Relaxed structures: Cmcm ScSi(001) on I41/a ZrGeO4(001)

5 cells of ScSi(001) on 4 of ZrGeO4(001), with [010] along [100]; the film is strained by −1.5% and −2.3% in the plane and +1.4% along its normal. The learned potential PET-MAD placed the film on the substrate, for up to three pairs of terminations. DFT then relaxed up to 6 Å on each side of the interface, with the rest of the substrate held and the rest of the film rigid, and the same atoms of each slab alone.

The interface (28 Ge, 112 O, 35 Sc, 35 Si and 28 Zr atoms), relaxed in r2SCAN+rVV10:
238
Lattice="-9.7371 0 0 -4.8685 -9.7371 0 0 0 44.8" pbc="T T F"
O -13.562 -8.504 6.909
O -8.694 -8.504 6.909
O -10.784 -6.104 6.909
O -5.915 -6.104 6.909
O -8.694 -3.635 6.909
O -3.825 -3.635 6.909
O -5.915 -1.235 6.909
O -1.047 -1.235 6.909
Ge -9.738 -4.87 7.643
Ge -4.869 -4.87 7.643
Ge -4.869 -0.002 7.643
Ge -0.001 -0.002 7.643
Zr -12.173 -7.304 7.87
Zr -7.304 -7.304 7.87
Zr -7.304 -2.435 7.87
Zr -2.436 -2.435 7.87
O -10.983 -8.852 8.581
O -6.115 -8.852 8.581
O -8.491 -5.755 8.58
O -3.622 -5.755 8.58
O -10.983 -3.984 8.581
O -6.115 -3.984 8.581
O -8.491 -0.886 8.58
O -3.622 -0.886 8.58
O -13.288 -8.146 9.61
O -8.419 -8.146 9.61
O -11.056 -6.461 9.611
O -6.188 -6.461 9.611
O -8.419 -3.277 9.61
O -3.551 -3.277 9.61
O -6.188 -1.592 9.611
O -1.319 -1.592 9.611
Ge -9.738 -7.303 10.435
Ge -4.869 -7.303 10.435
Zr -7.303 -4.87 10.425
Zr -2.434 -4.87 10.425
Ge -9.738 -2.434 10.435
Ge -4.869 -2.434 10.435
Zr -7.303 -0.002 10.425
Zr -2.434 -0.002 10.425
O -10.579 -8.609 11.286
O -5.711 -8.609 11.286
O -8.894 -5.996 11.285
O -4.025 -5.996 11.285
O -10.579 -3.741 11.286
O -5.711 -3.741 11.286
O -8.894 -1.128 11.285
O -4.025 -1.128 11.285
O -13.012 -8.6 12.208
O -8.143 -8.6 12.208
O -11.331 -6.006 12.208
O -6.463 -6.006 12.208
O -8.143 -3.732 12.208
O -3.275 -3.732 12.208
O -6.463 -1.137 12.208
O -1.594 -1.137 12.208
Ge -12.171 -7.303 13.076
Ge -7.303 -7.303 13.076
Zr -9.737 -4.869 13.076
Zr -4.869 -4.869 13.076
Ge -7.303 -2.434 13.076
Ge -2.434 -2.434 13.076
Zr -4.869 0 13.076
Zr 0 0 13.076
O -10.874 -8.143 13.944
O -6.006 -8.143 13.944
O -8.6 -6.463 13.944
O -3.732 -6.463 13.944
O -10.874 -3.275 13.944
O -6.005 -3.275 13.944
O -8.6 -1.594 13.944
O -3.732 -1.594 13.944
O -13.469 -8.897 14.846
O -8.6 -8.897 14.846
O -10.874 -5.709 14.846
O -6.006 -5.709 14.846
O -8.6 -4.028 14.846
O -3.732 -4.028 14.846
O -6.006 -0.84 14.846
O -1.137 -0.84 14.846
Zr -9.737 -7.303 15.714
Zr -4.869 -7.303 15.714
Ge -7.303 -4.869 15.714
Ge -2.434 -4.869 15.714
Zr -9.737 -2.434 15.714
Zr -4.869 -2.434 15.714
Ge -7.303 0 15.714
Ge -2.434 0 15.714
O -11.331 -8.44 16.582
O -6.463 -8.44 16.582
O -8.143 -6.166 16.582
O -3.275 -6.166 16.582
O -11.331 -3.571 16.582
O -6.463 -3.571 16.582
O -8.143 -1.297 16.582
O -3.275 -1.297 16.582
O -13.765 -8.44 17.485
O -8.897 -8.44 17.485
O -10.577 -6.166 17.485
O -5.709 -6.166 17.485
O -8.897 -3.571 17.485
O -4.028 -3.571 17.485
O -5.709 -1.297 17.485
O -0.84 -1.297 17.485
Zr -12.171 -7.303 18.352
Zr -7.303 -7.303 18.352
Ge -9.737 -4.869 18.352
Ge -4.869 -4.869 18.352
Zr -7.303 -2.434 18.352
Zr -2.434 -2.434 18.352
Ge -4.869 0 18.352
Ge 0 0 18.352
O -11.034 -8.897 19.22
O -6.166 -8.897 19.22
O -8.44 -5.709 19.22
O -3.571 -5.709 19.22
O -11.034 -4.028 19.22
O -6.166 -4.028 19.22
O -8.44 -0.84 19.22
O -3.571 -0.84 19.22
O -8.458 -8.155 20.106
O -13.341 -8.143 20.09
O -11.06 -6.481 20.125
O -8.445 -3.292 20.13
O -3.591 -3.298 20.112
O -6.191 -1.573 20.146
O -1.32 -1.583 20.142
O -6.208 -6.463 20.159
Ge -4.892 -2.452 20.93
Zr -12.207 -9.698 21.015
Zr -7.322 -9.71 21.006
Ge -9.753 -7.323 20.963
Ge -4.883 -7.314 20.976
Zr -7.346 -4.871 21.039
Zr -2.451 -4.899 21
Ge -9.749 -2.446 20.958
O -8.964 -5.989 21.796
O -4.118 -5.963 21.807
O -10.64 -3.699 21.817
O -8.89 -1.16 21.804
O -4.036 -1.192 21.83
O -10.584 -8.597 21.86
O -5.746 -8.581 21.854
O -5.783 -3.65 21.878
O -13.048 -8.501 22.673
O -8.194 -8.583 22.75
O -11.441 -5.973 22.797
O -3.324 -3.7 22.774
O -6.564 -5.933 22.908
O -8.238 -3.73 22.873
O -1.652 -1.093 22.869
O -6.575 -1.043 22.976
Zr -14.517 -9.735 23.478
Zr -9.842 -4.957 23.479
Zr -4.935 -4.86 23.466
Zr -4.819 -0.026 23.451
Ge -2.461 -2.443 23.658
Ge -7.351 -2.452 23.929
Ge -12.203 -7.367 23.985
Ge -7.239 -7.389 23.955
O -8.849 -6.452 24.494
O -10.917 -3.362 24.473
O -3.813 -1.678 24.536
O -3.794 -6.102 24.584
O -8.851 -1.619 24.581
O -4.445 -8.609 24.999
O -9.545 -9.124 25.378
O -5.333 -4.142 25.44
Sc -9.704 -2.806 26.09
Si -6.509 -3.154 26.245
Sc -9.495 -7.262 26.279
Sc -4.339 -5.556 26.509
Sc -4.446 -1.106 26.483
Sc -4.633 -9.072 26.828
Si -11.262 -5.17 26.753
Si -6.604 -7.116 26.858
Si -1.772 -1.162 26.909
Si -11.685 -9.05 27.024
Si -5.047 -3.309 28.523
Sc -7.145 -1.457 28.453
Si -9.954 -9.067 28.63
Si -9.914 -5.19 28.629
Sc -7.186 -5.166 28.606
Sc -2.307 -3.279 28.626
Si -9.941 -1.367 28.635
Sc -12.034 -7.062 28.703
Si -5.099 -7.118 28.689
Sc -7.218 -9.035 28.752
Si -6.556 -3.249 30.444
Sc -14.175 -9.102 30.494
Si -11.421 -9.123 30.482
Sc -9.309 -7.139 30.542
Si -11.42 -5.176 30.516
Sc -4.425 -5.178 30.525
Sc -9.291 -3.26 30.535
Sc -4.44 -1.338 30.481
Si -1.713 -1.317 30.529
Si -6.584 -7.101 30.555
Si -9.853 -9.102 32.377
Sc -7.137 -9.083 32.377
Si -4.985 -7.155 32.377
Sc -12.006 -7.136 32.377
Si -9.853 -5.207 32.377
Sc -7.137 -5.188 32.377
Si -4.985 -3.26 32.377
Sc -2.268 -3.241 32.377
Si -9.853 -1.312 32.377
Sc -7.137 -1.293 32.377
Sc -14.117 -9.095 34.211
Si -11.397 -9.09 34.207
Sc -9.248 -7.148 34.211
Si -6.528 -7.142 34.207
Si -11.397 -5.195 34.207
Sc -4.38 -5.2 34.211
Sc -9.248 -3.253 34.211
Si -6.528 -3.248 34.207
Sc -4.38 -1.306 34.211
Si -1.659 -1.3 34.207
Si -9.854 -9.095 36.069
Sc -7.117 -9.091 36.083
Sc -11.986 -7.144 36.083
Si -4.985 -7.148 36.069
Si -9.854 -5.2 36.069
Sc -7.117 -5.196 36.083
Si -4.985 -3.253 36.069
Sc -2.248 -3.249 36.083
Si -9.854 -1.306 36.069
Sc -7.117 -1.301 36.083
Sc -14.141 -9.093 37.882
Sc -9.273 -7.146 37.882
Sc -4.404 -5.199 37.882
Sc -9.273 -3.251 37.882
Sc -4.404 -1.304 37.882
Si -11.237 -9.092 37.983
Si -6.368 -7.145 37.983
Si -11.237 -5.198 37.983
Si -6.368 -3.25 37.983
Si -1.5 -1.303 37.983

The strained slab of Cmcm ScSi(001) alone (35 Sc and 35 Si atoms), relaxed in r2SCAN+rVV10:
70
Lattice="-9.7371 0 0 -4.8685 -9.7371 0 0 0 25.6" pbc="T T F"
Si -11.575 -8.74 7.134
Si -6.706 -6.792 7.134
Si -11.575 -4.845 7.134
Si -6.707 -2.897 7.134
Si -1.838 -0.95 7.134
Sc -4.742 -8.736 7.25
Sc -9.611 -6.789 7.25
Sc -4.742 -4.841 7.25
Sc -9.61 -2.894 7.25
Sc -4.742 -0.947 7.25
Sc -7.448 -8.736 9.048
Sc -12.317 -6.788 9.048
Sc -7.448 -4.841 9.048
Sc -2.58 -2.893 9.048
Sc -7.448 -0.946 9.048
Si -10.212 -8.735 9.054
Si -5.344 -6.788 9.054
Si -10.212 -4.84 9.054
Si -5.344 -2.893 9.054
Si -0.475 -0.945 9.054
Si -11.765 -8.734 10.944
Sc -4.739 -8.739 10.93
Sc -9.607 -6.792 10.93
Si -6.897 -6.787 10.944
Si -11.765 -4.839 10.944
Sc -4.739 -4.844 10.93
Sc -9.607 -2.897 10.93
Si -6.897 -2.892 10.944
Sc -4.739 -0.949 10.93
Si -2.028 -0.945 10.944
Si -10.191 -8.747 12.802
Sc -7.474 -8.728 12.801
Sc -12.343 -6.78 12.801
Si -5.322 -6.8 12.802
Si -10.191 -4.852 12.802
Sc -7.474 -4.833 12.801
Si -5.322 -2.905 12.802
Sc -2.606 -2.885 12.801
Si -10.191 -0.957 12.802
Sc -7.474 -0.938 12.801
Si -11.734 -8.735 14.632
Sc -4.717 -8.74 14.636
Sc -9.586 -6.793 14.636
Si -6.865 -6.787 14.632
Si -11.734 -4.84 14.632
Sc -4.717 -4.845 14.636
Sc -9.586 -2.898 14.636
Si -6.865 -2.892 14.632
Sc -4.717 -0.95 14.636
Si -1.997 -0.945 14.632
Si -10.191 -8.74 16.494
Sc -7.454 -8.736 16.508
Sc -12.323 -6.788 16.508
Si -5.323 -6.793 16.494
Si -10.191 -4.845 16.494
Sc -7.454 -4.841 16.508
Si -5.323 -2.898 16.494
Sc -2.586 -2.894 16.508
Si -10.191 -0.95 16.494
Sc -7.454 -0.946 16.508
Sc -4.742 -8.738 18.307
Sc -9.61 -6.791 18.307
Sc -4.742 -4.843 18.307
Sc -9.61 -2.896 18.307
Sc -4.742 -0.948 18.307
Si -11.574 -8.737 18.408
Si -6.706 -6.79 18.408
Si -11.574 -4.842 18.408
Si -6.706 -2.895 18.408
Si -1.837 -0.948 18.408
